Relaxed structures: CdBr2 on ZrSSe

In the stack, the two sheets are strained by up to about 3% to share a cell.

The stack (Br24Cd12S13Se13Zr13), relaxed in r2SCAN+rVV10:
75
Lattice="13.6361 0 0 -6.8181 11.8092 0 0 0 23.6416" pbc="T T F"
S 7.87 0.299 7.021
S 4.193 1.207 7.022
S 0.526 2.119 7.025
S 10.494 3.03 7.023
S 6.817 3.937 7.018
S 3.143 4.845 7.023
S -0.526 5.755 7.025
S 9.442 6.667 7.023
S 5.768 7.573 7.024
S 2.1 8.476 7.024
S -1.572 9.387 7.024
S -5.246 10.295 7.025
S 4.723 11.205 7.025
Zr 0 0 8.393
Zr 9.966 0.907 8.385
Zr 6.293 1.815 8.379
Zr 2.62 2.725 8.388
Zr -1.049 3.635 8.388
Zr 8.917 4.544 8.38
Zr 5.243 5.451 8.383
Zr 1.573 6.359 8.388
Zr -2.096 7.269 8.388
Zr 7.869 8.177 8.39
Zr 4.198 9.082 8.391
Zr 0.526 9.99 8.386
Zr -3.147 10.902 8.39
Se 2.101 0.602 9.992
Se 12.065 1.52 9.988
Se 8.392 2.426 9.967
Se 4.72 3.324 9.974
Se 1.048 4.238 9.993
Se -2.627 5.154 9.985
Se 7.336 6.055 9.978
Se 3.669 6.961 9.99
Se 0.002 7.873 9.993
Se -3.673 8.781 9.993
Se 6.292 9.69 9.994
Se 2.629 10.602 9.987
Se -1.042 11.504 9.981
Br 4.845 0.177 13.471
Br 11.67 0.161 13.462
Br 1.442 2.141 13.458
Br 8.261 2.133 13.486
Br -1.959 4.098 13.466
Br 4.858 4.117 13.477
Br 1.447 6.077 13.457
Br 8.276 6.074 13.473
Br -1.962 8.042 13.458
Br 4.86 8.045 13.46
Br -5.371 10.013 13.455
Br 1.438 10.007 13.464
Cd 0.311 0.17 15.061
Cd 7.127 0.167 15.067
Cd 3.717 2.138 15.065
Cd 10.541 2.137 15.066
Cd 0.312 4.107 15.061
Cd 7.128 4.109 15.07
Cd -3.097 6.075 15.064
Cd 3.717 6.078 15.063
Cd 0.309 8.042 15.06
Cd 7.128 8.046 15.062
Cd -3.101 10.009 15.061
Cd 3.719 10.011 15.062
Br 2.58 0.169 16.662
Br 9.401 0.168 16.663
Br -0.826 2.136 16.662
Br 5.99 2.138 16.664
Br 2.581 4.106 16.662
Br 9.401 4.106 16.664
Br -0.827 6.074 16.661
Br 5.992 6.076 16.663
Br -4.236 8.044 16.662
Br 2.583 8.043 16.661
Br -0.828 10.011 16.662
Br 5.992 10.011 16.662
